Relaxed structures from a DFT study of an O vacancy in a stack of amorphous ZrO2 between TiN(001) electrodes with 5.2 more O per nm²

They can include metastable forms and reference structures, such as a clean host or a free molecule. Learned potentials proposed many of the starting structures, and made any amorphous part.

A periodic cell (N65O115Ti65Zr52, net moment 1 μB), relaxed in r2SCAN:
297
Lattice="10.79 0 0 0 10.79 0 -0.3467 -0.4592 28.3002" pbc="T T T"
Ti 5.849 1.694 -0.001
Ti 5.041 5.853 0.025
Ti 6.697 8.271 0.026
N 10.407 0.41 0.095
N 7.939 2.067 0.114
N 1.304 2.935 0.137
N 5.459 3.745 0.147
N 2.938 5.45 0.116
N 7.11 6.227 0.135
N 0.459 7.145 0.091
Ti 2.504 7.514 0.071
N 8.778 8.717 0.129
N 6.264 10.374 0.104
N 3.779 1.258 0.221
N 9.621 4.552 0.152
N 4.594 7.886 0.237
Ti 4.195 9.929 0.172
N 2.137 9.526 0.255
N 10.017 2.493 2.146
N 8.359 0.01 2.156
Ti 10.435 0.4 2.169
N 1.702 0.844 2.187
Ti 3.751 1.28 2.235
N 5.864 1.671 2.165
Ti 7.962 2.091 2.197
Ti 1.28 2.892 2.211
N 3.364 3.344 2.151
Ti 5.467 3.751 2.223
N 7.531 4.155 2.178
Ti 9.606 4.579 2.188
N 0.876 5.004 2.155
Ti 2.927 5.395 2.228
N 5.03 5.816 2.176
Ti 7.137 6.224 2.232
N 9.187 6.653 2.159
Ti 0.434 7.102 2.198
N 2.524 7.482 2.18
N 6.702 8.309 2.179
Ti 8.805 8.74 2.185
N 0.047 9.151 2.225
N 4.2 9.972 2.234
Ti 6.305 10.392 2.235
Ti 4.617 7.874 2.258
Ti 2.072 9.582 2.262
Ti 8.354 0.014 4.319
N 10.428 0.431 4.305
N 3.784 1.261 4.346
Ti 5.869 1.673 4.303
N 7.939 2.087 4.304
Ti 10.012 2.5 4.304
N 1.295 2.923 4.326
Ti 3.368 3.342 4.326
N 5.448 3.75 4.321
Ti 7.53 4.157 4.334
N 9.598 4.58 4.312
Ti 0.876 5.003 4.328
N 2.95 5.411 4.33
Ti 5.03 5.828 4.313
N 7.112 6.237 4.334
Ti 9.187 6.655 4.3
N 0.459 7.074 4.329
Ti 2.525 7.486 4.336
Ti 6.703 8.316 4.29
N 8.766 8.727 4.313
Ti 4.207 9.971 4.305
N 6.28 10.388 4.326
Ti 1.704 0.843 4.375
N 4.619 7.899 4.355
Ti 0.043 9.148 4.374
N 2.124 9.563 4.368
N 8.345 0.019 6.443
Ti 10.428 0.45 6.427
Ti 7.94 2.091 6.399
N 10.012 2.507 6.448
Ti 1.289 2.928 6.426
Ti 5.436 3.75 6.411
Ti 9.602 4.586 6.442
Ti 2.952 5.431 6.43
Ti 7.13 6.244 6.438
Ti 8.725 8.71 6.428
Ti 6.238 10.381 6.435
N 1.718 0.849 6.495
Ti 3.804 1.242 6.461
N 5.865 1.683 6.458
N 3.366 3.341 6.486
N 7.52 4.159 6.468
N 0.881 4.998 6.484
N 5.035 5.824 6.468
N 9.17 6.657 6.457
Ti 0.411 7.054 6.45
N 2.536 7.49 6.494
Ti 4.661 7.917 6.464
N 6.695 8.311 6.468
N 0.051 9.146 6.482
Ti 2.182 9.566 6.464
N 4.207 9.971 6.465
N 10.394 0.456 8.447
N 3.822 1.27 8.508
N 7.947 2.086 8.498
N 5.431 3.761 8.492
N 9.599 4.556 8.457
N 2.967 5.432 8.52
N 7.119 6.19 8.521
N 0.408 7.064 8.546
N 4.63 7.873 8.459
N 8.76 8.768 8.456
N 6.266 10.428 8.453
Ti 8.333 0.062 8.648
Ti 1.718 0.852 8.649
N 1.279 2.922 8.603
Ti 7.55 4.107 8.649
Ti -0.024 9.139 8.611
N 2.173 9.578 8.642
Ti 3.402 3.362 8.714
Ti 0.846 5.032 8.735
Ti 2.573 7.478 8.704
Ti 5.816 1.73 8.784
Ti 10.002 2.496 8.817
Ti 5.03 5.804 8.757
Ti 9.075 6.684 9.038
Ti 6.744 8.303 9.041
Ti 4.428 9.908 9.105
O 5.658 9.001 10.437
O 8.13 0.081 10.482
O 1.523 0.859 10.5
O 7.607 3.905 10.529
O 7.834 7.656 10.464
O 0.001 9.294 10.457
O 5.911 1.92 10.617
O 3.307 3.262 10.589
O 0.948 4.872 10.581
O 5.182 5.899 10.603
O 2.689 7.68 10.559
O 10.006 2.515 10.661
O 9.301 5.865 10.689
O 3.865 10.485 10.861
Zr 1.988 9.64 11.106
Zr 1.352 2.876 11.29
Zr 7.934 1.971 11.594
Zr 7.282 5.68 11.558
Zr 9.111 9.433 11.84
Zr 3.881 6.673 12.124
Zr 10.605 5.736 12.244
Zr 4.631 2.765 12.263
Zr 5.425 9.912 12.317
O 10.17 7.731 12.424
O 9.24 0.539 12.542
O 7.281 9.028 12.526
O 2.581 1.971 12.707
O 6.205 4.078 12.677
O 3.821 8.609 12.758
O 6.162 1.012 12.887
O 3.68 4.675 12.93
O 1.807 6.674 12.85
O 1.1 9.956 12.867
O 0.852 4.057 12.991
O 6.062 6.669 12.967
O 8.682 5.334 13.11
O 8.392 2.613 13.514
O 4.009 -0.001 13.921
Zr 0.39 8.298 14.146
O 9.236 9.279 14.135
Zr 2.057 0.638 14.18
O 4.693 2.785 14.31
Zr 2.075 5.229 14.338
O 3.935 6.574 14.317
Zr 7.37 8.018 14.43
O 5.819 9.214 14.439
Zr 9.106 0.867 14.543
Zr 5.365 4.993 14.451
O 0.126 6.177 14.487
O 0.264 1.445 14.65
Zr 8.39 4.201 14.927
Zr 3.853 8.706 14.959
Zr 5.418 1.023 15.091
O 1.973 9.435 15.131
O 7.076 6.081 15.22
O 7.348 0.766 15.72
O 6.637 3.732 15.791
O 2.439 1.531 15.983
O 9.255 2.601 15.988
O 1.042 4.213 16
O 2.154 6.676 15.999
O -0.149 8.134 16.067
O 4.273 4.869 16.413
O 4.528 10.255 16.429
O 9.724 0.027 16.453
O 9.19 5.36 16.484
O 7.369 8.287 16.547
Zr 0.53 2.348 16.61
O 4.64 7.704 16.587
Zr 0.248 6.168 16.71
O 4.899 1.908 16.847
Zr 3.416 6.362 17.545
Zr 8.395 1.053 17.623
Zr 5.537 3.641 17.618
Zr 7.932 6.552 17.632
Zr 0.021 9.457 17.61
O 1.087 0.463 17.796
Zr 5.668 9.098 17.77
Zr 3.261 1.087 17.9
O 9.941 7.393 18.209
O 9.97 2.256 18.412
O 1.458 5.892 18.448
O 6.95 -0.128 18.489
O 1.897 2.711 18.464
O 7.238 2.672 18.518
O 6.349 5.478 18.48
O 1.765 8.783 18.488
O 4.443 10.383 18.991
O 9.625 10.392 19.048
O 4.374 7.676 19.056
O 7.111 7.943 19.089
O 4.43 2.5 19.157
O 9.047 5.313 19.174
Zr 0.401 1.231 19.695
O 2.366 0.478 19.922
Zr 2.857 3.759 20.045
Zr -0.015 6.53 19.962
Zr 3.01 9.107 19.99
Zr 8.136 3.758 20.06
Zr 5.933 0.929 20.203
Zr 5.875 6.771 20.407
Zr 8.182 9.374 20.51
O 9.992 8.232 20.727
O 7.948 0.696 20.816
O 4.361 5.278 21.019
O 1.625 7.683 20.973
O 6.157 9.734 20.96
O 1.271 2.624 21.067
O 6.412 2.761 21.064
O 1.618 5.14 21.107
O 7.083 5.159 21.217
O 9.487 2.871 21.255
O 0.246 0.259 21.589
O 9.908 5.557 21.592
O 7.325 7.619 21.602
O 3.621 2.966 21.695
O 4.394 7.78 21.654
O 4.644 0.672 21.811
Zr 2.601 1.113 21.997
O 2.741 9.79 21.951
Zr 2.816 6.382 22.312
Zr 0.484 8.96 22.331
Zr 5.436 3.88 22.399
Zr 0.233 4.066 22.427
O 8.921 9.748 22.448
Zr 9.044 1.134 22.548
Zr 4.987 9.568 22.675
Zr 8.216 6.217 22.769
O 9.988 7.637 23.547
O 1.919 7.776 23.541
O 7.779 2.326 23.597
O 10.426 2.492 23.687
O 6.659 5.117 23.703
O 2.139 1.827 23.845
O 1.446 5.171 23.777
O 4 5.629 23.861
O 4.883 2.874 24.02
O 9.528 4.938 24.016
O 6.608 9.912 23.96
O 1.093 10.11 24.001
O 7.517 7.389 24.313
O 3.96 -0.214 24.363
O 9.479 0.243 24.434
O 4.62 8.212 24.397
Zr 8.604 9.174 24.502
Zr 5.684 6.532 24.916
Zr 0.49 1.054 24.99
Zr 8.661 3.323 24.998
Zr 2.444 9.02 25.087
Zr 3.82 1.757 25.161
Zr -0.242 6.427 25.284
Zr 2.716 5.149 25.546
Zr 5.646 9.805 25.792
O 9.959 8.267 26.018
O 1.973 7.084 26.162
O 2.048 1.123 26.325
O 9.841 2.159 26.306
O 3.168 3.354 26.343
O 0.709 4.76 26.31
O 7.755 10.074 26.322
O 5.333 1.007 26.407
O 7.223 3.644 26.355
O 4.588 5.622 26.407
O 8.979 5.872 26.397
O 6.173 7.875 26.484
O 0.849 9.935 26.511
O 3.761 9.407 26.614
Ti -0.236 8.803 27.775
Ti 1.453 0.321 27.972
Ti 7.16 3.685 28.126
Ti 7.981 10.31 28.131
Ti 9.694 2.054 28.194
Ti 0.538 4.533 28.168
Ti 8.839 6.198 28.179
Ti 2.987 2.893 28.275

A periodic cell (N65O115Ti65Zr52), relaxed in r2SCAN:
297
Lattice="10.79 0 0 0 10.79 0 -0.3467 -0.4592 28.3002" pbc="T T T"
Ti 5.838 1.694 0.008
Ti 5.03 5.853 0.031
Ti 6.686 8.269 0.047
N 10.391 0.414 0.095
N 7.926 2.066 0.109
N 1.295 2.93 0.122
N 5.445 3.742 0.14
N 9.608 4.55 0.142
N 2.928 5.45 0.106
N 7.096 6.224 0.129
N 0.447 7.141 0.071
Ti 2.496 7.509 0.076
N 8.763 8.713 0.137
N 6.251 10.375 0.099
N 3.768 1.254 0.213
N 4.58 7.883 0.231
Ti 4.183 9.926 0.177
N 2.128 9.522 0.254
N 8.342 0.005 2.146
N 10.002 2.488 2.13
N 3.347 3.337 2.14
N 0.86 4.998 2.136
N 9.171 6.646 2.145
Ti 10.419 0.399 2.162
N 1.685 0.839 2.175
Ti 3.732 1.274 2.225
N 5.847 1.665 2.157
Ti 7.947 2.087 2.187
Ti 1.263 2.888 2.196
Ti 5.45 3.745 2.213
N 7.514 4.149 2.164
Ti 9.59 4.571 2.175
Ti 2.911 5.389 2.214
N 5.013 5.81 2.166
Ti 7.119 6.215 2.224
Ti 0.419 7.095 2.186
N 2.507 7.476 2.171
N 6.684 8.303 2.175
Ti 8.79 8.733 2.18
N 0.03 9.146 2.207
N 4.182 9.966 2.228
Ti 6.287 10.388 2.229
Ti 4.597 7.868 2.251
Ti 2.054 9.578 2.253
Ti 8.332 0.003 4.301
N 10.406 0.421 4.293
N 3.761 1.249 4.332
Ti 5.848 1.66 4.29
N 7.919 2.075 4.287
Ti 9.993 2.488 4.282
N 1.272 2.913 4.309
Ti 3.343 3.33 4.31
N 5.426 3.738 4.298
Ti 7.511 4.144 4.318
N 9.578 4.569 4.291
Ti 0.855 4.993 4.309
N 2.927 5.401 4.309
Ti 5.006 5.818 4.298
N 7.091 6.227 4.315
Ti 9.168 6.647 4.282
N 0.438 7.065 4.311
Ti 2.502 7.477 4.322
N 4.597 7.89 4.341
Ti 6.682 8.308 4.277
N 8.744 8.717 4.301
Ti 4.185 9.962 4.291
N 6.259 10.377 4.316
Ti 1.682 0.833 4.368
Ti 0.021 9.14 4.364
N 2.102 9.553 4.354
N 8.318 0.001 6.431
Ti 10.395 0.435 6.415
Ti 3.778 1.214 6.44
N 5.839 1.663 6.443
Ti 7.924 2.062 6.377
N 9.987 2.49 6.424
Ti 1.258 2.911 6.408
Ti 5.409 3.724 6.377
N 7.497 4.139 6.429
Ti 9.585 4.567 6.413
Ti 2.916 5.421 6.402
N 5.006 5.809 6.434
Ti 7.109 6.231 6.405
N 9.145 6.645 6.446
Ti 0.384 7.044 6.429
Ti 4.632 7.917 6.439
Ti 8.698 8.706 6.41
Ti 2.151 9.554 6.448
N 4.18 9.958 6.445
Ti 6.216 10.366 6.418
N 1.689 0.834 6.48
N 3.337 3.323 6.463
N 0.855 4.986 6.461
N 2.509 7.479 6.478
N 6.668 8.297 6.456
N 0.022 9.135 6.471
N 10.36 0.439 8.439
N 5.403 3.731 8.445
N 9.576 4.538 8.417
N 4.597 7.875 8.436
N 8.724 8.752 8.444
N 6.238 10.409 8.449
N 3.795 1.237 8.492
N 7.923 2.06 8.46
N 2.929 5.413 8.484
N 7.089 6.149 8.471
N 0.387 7.055 8.517
Ti 1.688 0.837 8.603
N 1.244 2.906 8.581
Ti 3.372 3.34 8.646
Ti 7.527 4.085 8.552
Ti 4.992 5.772 8.646
Ti -0.065 9.123 8.578
N 2.133 9.566 8.643
Ti 8.3 0.046 8.667
Ti 5.787 1.706 8.722
Ti 0.822 5.019 8.697
Ti 2.541 7.468 8.66
Ti 9.97 2.482 8.808
Ti 9.046 6.68 8.953
Ti 6.694 8.28 8.996
Ti 4.407 9.895 9.117
O 7.627 3.882 10.44
O 7.724 7.579 10.408
O 5.63 8.98 10.438
O 8.108 0.093 10.509
O 1.482 0.839 10.481
O 3.267 3.192 10.534
O 5.107 5.838 10.466
O 2.653 7.673 10.548
O -0.07 9.248 10.465
O 5.878 1.889 10.582
O 9.999 2.529 10.646
O 0.948 4.866 10.563
O 9.325 5.917 10.612
O 3.832 10.437 10.913
Zr 1.924 9.645 11.038
Zr 1.317 2.856 11.242
Zr 7.259 5.659 11.384
Zr 7.818 2.033 11.63
Zr 9.148 9.529 11.884
Zr 3.849 6.599 11.998
Zr 4.556 2.677 12.15
Zr 10.563 5.707 12.189
Zr 5.428 9.823 12.329
O 6.177 3.966 12.434
O 10.034 7.696 12.537
O 7.329 8.982 12.547
O 9.217 0.65 12.558
O 2.562 1.919 12.692
O 5.845 6.523 12.696
O 3.621 4.643 12.768
O 3.889 8.469 12.845
O 1.066 9.893 12.849
O 6.115 0.968 12.867
O 8.744 5.062 12.903
O 1.772 6.722 12.946
O 0.857 4.037 12.956
O 8.189 2.605 13.634
O 4.023 -0.053 13.941
Zr 5.464 4.972 14.141
Zr 0.445 8.217 14.127
Zr 2.053 0.577 14.154
O 9.281 9.414 14.171
O 4.745 2.853 14.25
Zr 2.048 5.17 14.293
O 0.043 6.06 14.498
O 3.975 6.291 14.483
Zr 7.558 8.145 14.518
O 5.865 9.167 14.485
Zr 9.096 0.923 14.567
O 0.279 1.425 14.653
O 7.284 6.138 14.677
Zr 8.432 4.299 14.876
Zr 3.903 8.665 14.971
Zr 5.411 1.061 15.069
O 2.006 9.381 15.124
O 7.329 0.794 15.766
O 2.479 1.49 15.938
O 6.514 4.111 15.877
O 9.278 2.652 15.98
O 1.063 4.176 15.993
O 2.127 6.645 16.017
O -0.169 8.094 16.037
O 9.747 0.015 16.475
O 9.085 5.424 16.528
O 4.568 10.312 16.464
Zr 0.577 2.309 16.594
O 7.383 8.184 16.609
Zr 0.205 6.107 16.682
O 4.585 7.715 16.651
O 4.893 2.073 16.783
Zr 0.086 9.438 17.576
Zr 8.441 1.047 17.655
Zr 5.63 3.692 17.735
O 1.188 0.364 17.775
Zr 3.138 6.747 17.785
Zr 5.719 9.099 17.795
Zr 3.359 1.055 17.862
Zr 8.08 6.596 17.901
O 3.93 4.88 18.218
O 10 7.461 18.254
O 10.053 2.213 18.377
O 1.956 2.643 18.43
O 1.325 5.858 18.448
O 1.991 8.577 18.396
O 7.005 -0.128 18.503
O 7.272 2.681 18.541
O 6.595 5.409 18.706
O 4.517 10.393 19.013
O 9.716 10.367 19.043
O 4.494 7.764 19.13
O 4.5 2.383 19.185
O 7.162 8.006 19.171
O 9.204 5.335 19.259
Zr 0.474 1.201 19.677
O 2.405 0.418 19.909
Zr 2.93 3.798 19.915
Zr 0.056 6.554 20.03
Zr 8.118 3.828 20.112
Zr 3.105 9.159 20.089
Zr 5.973 0.962 20.228
Zr 5.93 6.821 20.505
Zr 8.243 9.429 20.564
O 8.03 0.763 20.786
O 10.043 8.271 20.772
O 1.316 2.65 20.997
O 1.693 5.173 21.044
O 1.702 7.736 20.957
O 6.226 9.806 21.026
O 6.429 2.825 21.067
O 4.454 5.371 21.087
O 9.5 2.966 21.274
O 7.168 5.205 21.327
O 0.285 0.303 21.586
O 3.653 3.06 21.631
O 10.01 5.636 21.67
O 7.374 7.665 21.667
O 4.41 7.884 21.665
O 4.673 0.728 21.823
Zr 2.648 1.205 21.975
O 2.759 9.861 22.003
Zr 2.866 6.385 22.326
Zr 0.296 4.082 22.411
Zr 0.526 9.002 22.36
Zr 5.471 3.931 22.45
O 8.961 9.81 22.474
Zr 9.077 1.202 22.561
Zr 5.029 9.628 22.733
Zr 8.291 6.261 22.85
O 1.965 7.802 23.527
O 7.801 2.387 23.59
O 10.02 7.686 23.595
O 10.465 2.526 23.671
O 1.547 5.156 23.727
O 2.162 1.829 23.824
O 6.738 5.123 23.79
O 4.072 5.643 23.854
O 4.875 2.883 24.008
O 9.597 4.971 24.045
O 6.639 9.96 23.992
O 1.069 10.116 24.038
O 3.982 -0.2 24.388
O 7.548 7.438 24.351
O 4.668 8.231 24.404
O 9.478 0.308 24.453
Zr 8.634 9.225 24.54
Zr 5.721 6.55 24.949
Zr 0.495 1.093 24.997
Zr 8.659 3.389 25.018
Zr 2.443 9.034 25.106
Zr 3.831 1.762 25.18
Zr -0.239 6.458 25.357
Zr 2.735 5.155 25.539
Zr 5.659 9.811 25.823
O 1.961 7.098 26.143
O 9.94 8.292 26.062
O 2.061 1.121 26.309
O 9.844 2.202 26.296
O 3.164 3.363 26.332
O 0.724 4.768 26.294
O 7.763 10.085 26.34
O 5.338 1.019 26.412
O 7.204 3.641 26.357
O 4.585 5.634 26.406
O 8.959 5.86 26.396
O 6.178 7.883 26.503
O 0.845 9.946 26.529
O 3.763 9.404 26.616
Ti -0.244 8.812 27.812
Ti 1.447 0.326 27.976
Ti 7.144 3.682 28.13
Ti 9.681 2.057 28.192
Ti 0.53 4.529 28.162
Ti 8.822 6.196 28.195
Ti 7.972 10.313 28.156
Ti 2.977 2.894 28.283

A periodic cell (N65O115Ti65Zr52, net moment 0.8 μB), relaxed in r2SCAN:
297
Lattice="10.79 0 0 0 10.79 0 -0.3467 -0.4592 28.3002" pbc="T T T"
Ti 5.85 1.695 0.001
Ti 5.041 5.853 0.028
Ti 6.697 8.271 0.028
N 10.407 0.409 0.096
N 7.939 2.067 0.115
N 1.305 2.935 0.137
N 5.459 3.745 0.147
N 2.939 5.45 0.116
N 7.11 6.227 0.134
N 0.46 7.145 0.091
Ti 2.504 7.514 0.076
N 8.778 8.717 0.129
N 6.265 10.374 0.103
N 3.78 1.258 0.221
N 9.622 4.552 0.152
N 4.594 7.886 0.236
Ti 4.195 9.93 0.173
N 2.137 9.527 0.255
N 10.018 2.493 2.146
N 8.359 0.01 2.155
Ti 10.435 0.401 2.17
N 1.702 0.844 2.187
Ti 3.752 1.281 2.235
N 5.865 1.671 2.165
Ti 7.962 2.091 2.197
Ti 1.28 2.892 2.211
N 3.364 3.344 2.152
Ti 5.468 3.751 2.224
N 7.531 4.156 2.179
Ti 9.606 4.579 2.189
N 0.876 5.004 2.154
Ti 2.928 5.395 2.228
N 5.031 5.816 2.176
Ti 7.137 6.224 2.232
N 9.187 6.653 2.158
Ti 0.434 7.103 2.199
N 2.525 7.482 2.18
N 6.702 8.309 2.178
Ti 8.805 8.74 2.185
N 0.047 9.152 2.225
N 4.2 9.972 2.234
Ti 6.306 10.392 2.235
Ti 4.618 7.874 2.258
Ti 2.072 9.583 2.263
Ti 8.354 0.015 4.319
N 10.428 0.432 4.305
N 3.784 1.261 4.347
Ti 5.869 1.674 4.303
N 7.939 2.088 4.304
Ti 10.012 2.501 4.304
N 1.295 2.924 4.327
Ti 3.368 3.343 4.326
N 5.448 3.751 4.321
Ti 7.53 4.158 4.335
N 9.599 4.58 4.312
Ti 0.877 5.003 4.329
N 2.951 5.411 4.33
Ti 5.03 5.829 4.313
N 7.112 6.238 4.334
Ti 9.187 6.656 4.3
N 0.459 7.074 4.329
Ti 2.526 7.486 4.335
Ti 6.704 8.317 4.29
N 8.766 8.727 4.312
Ti 4.207 9.972 4.305
N 6.281 10.389 4.326
Ti 1.705 0.843 4.376
N 4.619 7.899 4.355
Ti 0.043 9.148 4.374
N 2.124 9.563 4.369
N 8.345 0.02 6.443
Ti 10.428 0.451 6.426
Ti 7.94 2.093 6.398
N 10.012 2.508 6.449
Ti 1.29 2.929 6.427
Ti 5.437 3.75 6.412
Ti 9.602 4.587 6.442
Ti 2.952 5.432 6.43
Ti 7.13 6.245 6.438
Ti 0.412 7.055 6.45
Ti 8.725 8.71 6.427
Ti 6.238 10.382 6.434
N 1.719 0.849 6.496
Ti 3.805 1.243 6.462
N 5.866 1.684 6.459
N 3.367 3.342 6.486
N 7.521 4.16 6.468
N 0.882 4.999 6.484
N 5.035 5.824 6.47
N 9.171 6.658 6.457
N 2.536 7.491 6.495
Ti 4.662 7.918 6.464
N 6.695 8.312 6.468
N 0.051 9.147 6.482
Ti 2.182 9.566 6.464
N 4.208 9.972 6.465
N 10.395 0.457 8.446
N 3.824 1.27 8.509
N 7.947 2.087 8.5
N 5.432 3.762 8.492
N 9.599 4.557 8.456
N 2.968 5.433 8.52
N 7.119 6.192 8.523
N 0.409 7.064 8.546
N 4.63 7.874 8.459
N 8.76 8.768 8.455
N 6.266 10.428 8.453
Ti 8.335 0.062 8.642
Ti 1.717 0.853 8.645
N 1.28 2.922 8.604
Ti 7.551 4.109 8.647
Ti -0.023 9.14 8.607
N 2.172 9.579 8.644
Ti 3.404 3.362 8.712
Ti 0.847 5.032 8.732
Ti 2.572 7.479 8.703
Ti 5.817 1.731 8.783
Ti 10.002 2.496 8.812
Ti 5.03 5.806 8.754
Ti 9.077 6.687 9.034
Ti 6.746 8.306 9.04
Ti 4.429 9.908 9.105
O 5.658 9.002 10.437
O 8.131 0.08 10.479
O 1.522 0.861 10.5
O 7.605 3.909 10.531
O 7.838 7.663 10.466
O -0.003 9.296 10.455
O 5.916 1.919 10.618
O 3.311 3.26 10.589
O 0.948 4.872 10.581
O 5.183 5.901 10.603
O 2.691 7.681 10.56
O 10.003 2.515 10.66
O 9.299 5.866 10.686
O 3.863 10.484 10.864
Zr 1.983 9.643 11.1
Zr 1.355 2.876 11.285
Zr 7.945 1.97 11.58
Zr 7.279 5.684 11.553
Zr 9.106 9.428 11.834
Zr 3.88 6.672 12.121
Zr 10.603 5.737 12.238
Zr 4.633 2.764 12.263
Zr 5.421 9.912 12.315
O 10.171 7.731 12.42
O 9.239 0.534 12.54
O 7.277 9.03 12.528
O 2.583 1.972 12.708
O 6.202 4.084 12.683
O 3.824 8.603 12.764
O 6.15 1.013 12.891
O 3.676 4.674 12.925
O 1.805 6.675 12.851
O 1.103 9.955 12.867
O 0.85 4.057 12.99
O 6.06 6.672 12.966
O 8.682 5.336 13.107
O 8.393 2.612 13.508
O 4.004 -0.004 13.923
Zr 0.387 8.299 14.144
O 9.234 9.275 14.133
Zr 2.055 0.64 14.179
O 4.691 2.788 14.315
Zr 2.068 5.226 14.332
O 3.934 6.564 14.322
Zr 5.361 4.991 14.448
Zr 7.365 8.017 14.428
O 5.817 9.216 14.443
Zr 9.105 0.867 14.539
O 0.124 6.177 14.486
O 0.263 1.446 14.649
Zr 8.391 4.202 14.916
Zr 3.848 8.709 14.957
Zr 5.418 1.019 15.087
O 1.967 9.438 15.134
O 7.07 6.074 15.214
O 7.349 0.762 15.719
O 6.64 3.727 15.79
O 2.44 1.537 15.985
O 9.254 2.602 15.984
O 1.04 4.214 16
O 2.151 6.686 15.997
O -0.154 8.133 16.066
O 9.728 0.025 16.45
O 4.527 10.254 16.428
O 4.27 4.867 16.453
O 9.186 5.361 16.48
O 7.366 8.281 16.548
Zr 0.528 2.348 16.609
O 4.639 7.708 16.585
Zr 0.245 6.167 16.707
O 4.91 1.899 16.851
Zr 3.408 6.382 17.54
Zr 8.399 1.047 17.622
Zr 5.563 3.632 17.608
Zr 7.933 6.549 17.637
Zr 0.027 9.455 17.606
O 1.091 0.462 17.795
Zr 5.67 9.102 17.768
Zr 3.261 1.098 17.9
O 9.945 7.388 18.209
O 9.972 2.251 18.407
O 1.463 5.89 18.446
O 6.955 -0.132 18.491
O 1.888 2.712 18.47
O 7.246 2.667 18.524
O 6.346 5.473 18.488
O 1.776 8.778 18.478
O 4.447 10.393 18.991
O 9.63 10.389 19.047
O 4.423 2.531 19.146
O 4.377 7.683 19.054
O 7.112 7.94 19.09
O 9.044 5.31 19.173
Zr 0.403 1.23 19.694
O 2.369 0.48 19.922
Zr -0.014 6.526 19.964
Zr 3.012 9.11 19.986
Zr 2.843 3.749 20.063
Zr 8.133 3.76 20.068
Zr 5.936 0.923 20.208
Zr 5.876 6.772 20.407
Zr 8.184 9.37 20.512
O 9.994 8.228 20.727
O 7.947 0.691 20.819
O 4.349 5.271 21.001
O 1.628 7.682 20.966
O 6.157 9.729 20.96
O 1.27 2.622 21.074
O 6.408 2.758 21.068
O 1.607 5.141 21.108
O 7.075 5.158 21.222
O 9.487 2.865 21.253
O 0.251 0.256 21.588
O 9.899 5.551 21.59
O 7.33 7.616 21.601
O 3.618 2.957 21.702
O 4.398 7.772 21.656
O 4.641 0.665 21.809
O 2.74 9.783 21.947
Zr 2.596 1.101 22.007
Zr 2.814 6.382 22.31
Zr 0.484 8.956 22.331
Zr 5.431 3.881 22.4
Zr 0.228 4.067 22.435
O 8.926 9.745 22.448
Zr 9.046 1.131 22.552
Zr 4.988 9.564 22.679
Zr 8.214 6.214 22.774
O 9.988 7.633 23.548
O 1.918 7.776 23.536
O 7.781 2.32 23.601
O 10.427 2.487 23.687
O 6.658 5.114 23.706
O 2.14 1.829 23.849
O 1.446 5.17 23.775
O 4.001 5.623 23.854
O 4.887 2.871 24.019
O 9.529 4.933 24.017
O 6.608 9.909 23.96
O 1.098 10.111 23.998
O 7.515 7.388 24.313
O 3.959 -0.214 24.359
O 9.482 0.238 24.435
O 4.616 8.209 24.398
Zr 8.606 9.171 24.506
Zr 5.682 6.531 24.917
Zr 0.492 1.051 24.995
Zr 8.661 3.319 25.003
Zr 2.443 9.017 25.089
Zr 3.822 1.756 25.164
Zr -0.241 6.426 25.289
Zr 2.715 5.146 25.546
Zr 5.647 9.804 25.795
O 9.96 8.268 26.019
O 1.97 7.084 26.157
O 2.05 1.124 26.327
O 9.842 2.157 26.306
O 3.17 3.355 26.343
O 0.71 4.758 26.31
O 7.755 10.073 26.322
O 5.334 1.006 26.407
O 7.223 3.643 26.356
O 4.586 5.623 26.405
O 8.979 5.872 26.397
O 6.172 7.875 26.483
O 0.849 9.938 26.51
O 3.761 9.408 26.614
Ti -0.235 8.803 27.778
Ti 1.453 0.321 27.974
Ti 7.16 3.686 28.128
Ti 7.982 10.31 28.133
Ti 9.694 2.054 28.198
Ti 0.538 4.532 28.171
Ti 8.84 6.198 28.181
Ti 2.988 2.893 28.278
